Relaxed structures from a DFT study of interstitial N in In2O3 (Ia-3)

They can include metastable forms, forms that only their symmetry keeps from distorting, and reference structures, such as a clean host or a free molecule. Many lattices were held, and may come from another functional. Learned potentials proposed many of the starting structures, and made any amorphous part.

A supercell with the defect (32 In, 1 N and 48 O atoms, charge +2, net moment 1 μB), relaxed in r2SCAN:
81
Lattice="0 10.157 0 0 0 -10.157 -10.157 0 0" pbc="T T T"
In -10.129 5.02 -10.071
In -0.085 0.106 -9.996
In -2.665 7.387 -10.013
In -7.448 7.876 -10.022
O -6.534 1.334 -9.194
O -3.642 3.762 -9.194
O -8.723 6.396 -9.172
O -1.538 8.891 -9.012
O -1.042 1.524 -8.78
O -9.168 3.605 -8.815
O -1.352 6.082 -8.805
O -4.157 6.487 -8.781
O -5.986 8.76 -8.773
O -8.8 9.174 -8.794
O -3.772 1.005 -8.725
O -6.418 4.105 -8.748
In -5.101 2.549 -7.96
In -0.016 7.643 -7.937
In -7.274 0.005 -7.613
In -7.946 5.057 -7.613
In -2.886 5.084 -7.619
In -2.27 0.063 -7.539
In -10.155 2.542 -7.256
In -5.07 7.618 -7.228
O -8.827 0.958 -6.52
O -1.35 4.114 -6.526
O -6.416 6.038 -6.514
O -3.757 9.191 -6.469
O -6.052 1.423 -6.42
O -4.118 3.658 -6.433
O -9.205 6.499 -6.415
O -0.956 8.712 -6.338
O -8.725 3.719 -6.066
O -1.425 1.353 -6.031
O -3.647 6.41 -6.03
O -6.507 8.818 -6.044
In -5.083 0.004 -5.073
In 0 0.039 -5.085
In -7.606 2.195 -5.097
In -2.578 2.869 -5.105
In -0.002 5.006 -5.116
In -5.103 5.062 -5.095
In -7.576 7.254 -5.11
In -2.577 7.969 -5.07
O -3.648 1.327 -4.108
O -6.525 3.736 -4.114
O -1.49 6.343 -4.071
O -8.668 8.856 -4.124
O -0.999 3.617 -3.753
O -6.402 0.971 -3.662
O -9.169 1.43 -3.733
O -3.796 4.082 -3.675
O -8.803 5.976 -3.733
O -6.043 6.498 -3.727
O -4.102 8.739 -3.717
O -1.319 9.197 -3.642
In -10.134 7.567 -3.298
In -5.097 2.526 -2.893
In -7.905 0.03 -2.564
In -2.286 4.985 -2.597
In -2.877 0.013 -2.529
In -7.266 5.071 -2.538
In -0.002 2.533 -2.206
In -5.061 7.62 -2.2
O -9.003 8.15 -1.489
O -1.351 1.013 -1.387
O -8.828 4.098 -1.415
O -3.591 6.096 -1.392
O -6.475 9.169 -1.392
O -4.11 1.447 -1.346
O -6.054 3.641 -1.348
O -0.783 7.147 -1.214
O -8.768 1.222 -0.968
O -1.414 3.86 -0.99
O -6.415 6.393 -0.964
O -3.694 8.854 -0.955
N -10.146 8.158 -0.782
In -5.097 0.046 -0.005
In -2.575 2.24 -0.006
In -7.613 2.856 -0.013
In -5.047 5.046 -0.012

A supercell with the defect (32 In, 1 N and 48 O atoms, charge +2, net moment 1 μB), relaxed in HSE06:
81
Lattice="0 10.157 0 0 0 -10.157 -10.157 0 0" pbc="T T T"
In -10.121 5 -10.056
In -0.09 0.107 -9.996
In -2.667 7.389 -10.015
In -7.453 7.872 -10.028
O -6.535 1.332 -9.188
O -3.639 3.764 -9.19
O -8.718 6.388 -9.169
O -1.542 8.885 -9.003
O -1.042 1.521 -8.784
O -9.154 3.595 -8.811
O -1.344 6.08 -8.817
O -4.148 6.488 -8.779
O -5.997 8.757 -8.775
O -8.805 9.168 -8.794
O -3.774 1.011 -8.723
O -6.412 4.096 -8.747
In -5.1 2.548 -7.955
In -0.015 7.64 -7.936
In -7.279 0.002 -7.613
In -7.937 5.055 -7.61
In -2.881 5.085 -7.619
In -2.275 0.058 -7.542
In -10.155 2.538 -7.258
In -5.069 7.621 -7.23
O -8.829 0.963 -6.52
O -1.346 4.108 -6.529
O -6.411 6.044 -6.512
O -3.758 9.188 -6.462
O -6.06 1.421 -6.419
O -4.109 3.659 -6.431
O -9.198 6.495 -6.418
O -0.958 8.705 -6.336
O -8.726 3.72 -6.072
O -1.428 1.348 -6.043
O -3.644 6.411 -6.036
O -6.505 8.818 -6.049
In -5.083 0.005 -5.071
In 0 0.037 -5.09
In -7.606 2.199 -5.098
In -2.577 2.861 -5.108
In -0.001 5.003 -5.118
In -5.101 5.063 -5.095
In -7.574 7.254 -5.112
In -2.576 7.968 -5.068
O -3.649 1.327 -4.101
O -6.523 3.737 -4.109
O -1.484 6.343 -4.061
O -8.668 8.855 -4.12
O -1.005 3.611 -3.758
O -6.399 0.98 -3.664
O -9.164 1.43 -3.739
O -3.796 4.076 -3.68
O -8.804 5.976 -3.741
O -6.049 6.496 -3.727
O -4.097 8.74 -3.714
O -1.319 9.195 -3.651
In -10.131 7.568 -3.301
In -5.096 2.527 -2.89
In -7.9 0.037 -2.57
In -2.292 4.979 -2.602
In -2.875 0.013 -2.527
In -7.267 5.07 -2.538
In -0.002 2.532 -2.211
In -5.062 7.622 -2.201
O -9.014 8.143 -1.488
O -1.356 1.025 -1.385
O -8.827 4.09 -1.411
O -3.587 6.096 -1.389
O -6.483 9.167 -1.39
O -4.109 1.448 -1.342
O -6.058 3.643 -1.346
O -0.802 7.222 -1.217
O -8.774 1.221 -0.979
O -1.407 3.868 -0.998
O -6.407 6.394 -0.968
O -3.705 8.855 -0.957
N -10.148 8.191 -0.797
In -5.1 0.045 -0.003
In -2.576 2.241 -0.004
In -7.608 2.849 -0.014
In -5.046 5.048 -0.008

A supercell with the defect (32 In, 1 N and 48 O atoms, charge +2, net moment 1 μB), relaxed in PBEsol:
81
Lattice="0 10.157 0 0 0 -10.157 -10.157 0 0" pbc="T T T"
In -10.128 5.011 -10.066
In -0.087 0.098 -10
In -2.67 7.387 -10.011
In -7.442 7.878 -10.018
O -6.532 1.336 -9.191
O -3.642 3.762 -9.191
O -8.722 6.395 -9.172
O -1.541 8.889 -9.01
O -1.042 1.518 -8.782
O -9.162 3.601 -8.813
O -6.418 4.102 -8.753
O -1.351 6.082 -8.812
O -4.159 6.483 -8.779
O -5.98 8.767 -8.771
O -8.794 9.173 -8.791
O -3.77 1.009 -8.727
In -5.101 2.551 -7.961
In -0.014 7.644 -7.946
In -7.274 0.006 -7.612
In -7.946 5.057 -7.614
In -2.885 5.085 -7.62
In -2.269 0.062 -7.539
In -10.154 2.539 -7.256
In -5.069 7.62 -7.226
O -8.826 0.962 -6.516
O -1.351 4.109 -6.528
O -6.415 6.041 -6.514
O -3.757 9.19 -6.464
O -6.053 1.422 -6.421
O -4.116 3.662 -6.434
O -9.205 6.496 -6.42
O -0.956 8.713 -6.343
O -8.727 3.72 -6.069
O -1.422 1.353 -6.034
O -3.646 6.412 -6.033
O -6.506 8.817 -6.046
In -10.154 0.035 -5.086
In -5.084 0.005 -5.072
In -7.607 2.195 -5.097
In -2.579 2.868 -5.108
In -0.006 5.007 -5.119
In -5.104 5.064 -5.096
In -7.579 7.252 -5.112
In -2.574 7.97 -5.07
O -3.65 1.329 -4.106
O -6.523 3.736 -4.112
O -1.492 6.34 -4.071
O -8.666 8.855 -4.119
O -1.002 3.615 -3.755
O -6.403 0.975 -3.666
O -9.166 1.427 -3.733
O -3.797 4.079 -3.682
O -8.803 5.972 -3.739
O -6.047 6.495 -3.728
O -4.1 8.742 -3.716
O -1.321 9.196 -3.649
In -10.135 7.564 -3.295
In -5.097 2.526 -2.895
In -7.904 0.033 -2.563
In -2.288 4.981 -2.598
In -2.878 0.014 -2.53
In -7.266 5.07 -2.539
In -0.003 2.531 -2.207
In -5.061 7.621 -2.201
O -9.002 8.143 -1.485
O -1.352 1.013 -1.387
O -8.829 4.097 -1.413
O -3.591 6.096 -1.389
O -6.476 9.168 -1.388
O -4.108 1.447 -1.348
O -6.057 3.642 -1.35
O -0.802 7.203 -1.214
O -8.772 1.224 -0.971
O -1.411 3.857 -0.994
O -6.413 6.394 -0.969
O -3.7 8.854 -0.959
N -10.126 8.155 -0.752
In -5.096 0.049 -0.007
In -2.574 2.238 -0.005
In -7.612 2.854 -0.016
In -5.047 5.045 -0.014

A supercell with the defect (32 In, 1 N and 48 O atoms, charge +2, net moment 1 μB), relaxed in RPBE:
81
Lattice="0 10.157 0 0 0 -10.157 -10.157 0 0" pbc="T T T"
In -10.134 5.028 -10.079
In -0.083 0.097 -10.001
In -2.67 7.385 -10.009
In -7.436 7.878 -10.01
O -6.545 1.334 -9.195
O -3.63 3.767 -9.194
O -8.712 6.392 -9.172
O -1.547 8.897 -9.017
O -1.038 1.528 -8.785
O -9.174 3.597 -8.824
O -1.35 6.083 -8.797
O -4.172 6.49 -8.784
O -5.966 8.767 -8.772
O -8.796 9.176 -8.788
O -3.774 1.007 -8.718
O -6.415 4.109 -8.747
In -5.103 2.554 -7.964
In -0.014 7.646 -7.942
In -7.271 0.007 -7.611
In -7.95 5.056 -7.616
In -2.888 5.088 -7.619
In -2.267 0.069 -7.535
In -10.152 2.541 -7.256
In -5.069 7.62 -7.222
O -8.833 0.954 -6.529
O -1.347 4.114 -6.54
O -6.413 6.037 -6.526
O -3.76 9.196 -6.472
O -6.047 1.433 -6.414
O -4.123 3.654 -6.428
O -9.212 6.507 -6.411
O -0.951 8.706 -6.334
O -8.715 3.724 -6.066
O -1.429 1.353 -6.023
O -3.638 6.407 -6.027
O -6.518 8.824 -6.041
In -10.155 0.039 -5.08
In -5.085 0.004 -5.069
In -7.606 2.192 -5.096
In -2.581 2.875 -5.106
In -0.008 5.004 -5.12
In -5.106 5.065 -5.095
In -7.58 7.249 -5.112
In -2.575 7.974 -5.069
O -3.639 1.325 -4.109
O -6.535 3.742 -4.116
O -1.505 6.337 -4.083
O -8.655 8.86 -4.126
O -0.999 3.607 -3.757
O -6.399 0.967 -3.65
O -9.169 1.439 -3.735
O -3.803 4.091 -3.666
O -8.808 5.961 -3.728
O -6.043 6.508 -3.732
O -4.105 8.734 -3.719
O -1.312 9.202 -3.629
In -10.135 7.562 -3.307
In -5.098 2.527 -2.898
In -7.911 0.027 -2.557
In -2.281 4.989 -2.593
In -2.877 0.015 -2.528
In -7.266 5.073 -2.536
In -0.002 2.533 -2.204
In -5.062 7.622 -2.197
O -8.995 8.123 -1.491
O -1.341 1.003 -1.395
O -8.839 4.107 -1.426
O -3.598 6.099 -1.395
O -6.47 9.17 -1.392
O -4.108 1.462 -1.344
O -6.056 3.63 -1.345
O -0.794 7.13 -1.223
O -8.761 1.219 -0.963
O -1.425 3.86 -0.987
O -6.425 6.388 -0.965
O -3.685 8.862 -0.955
N -10.134 8.124 -0.763
In -5.096 0.056 -0.009
In -2.57 2.238 -0.006
In -7.619 2.858 -0.016
In -5.044 5.041 -0.02
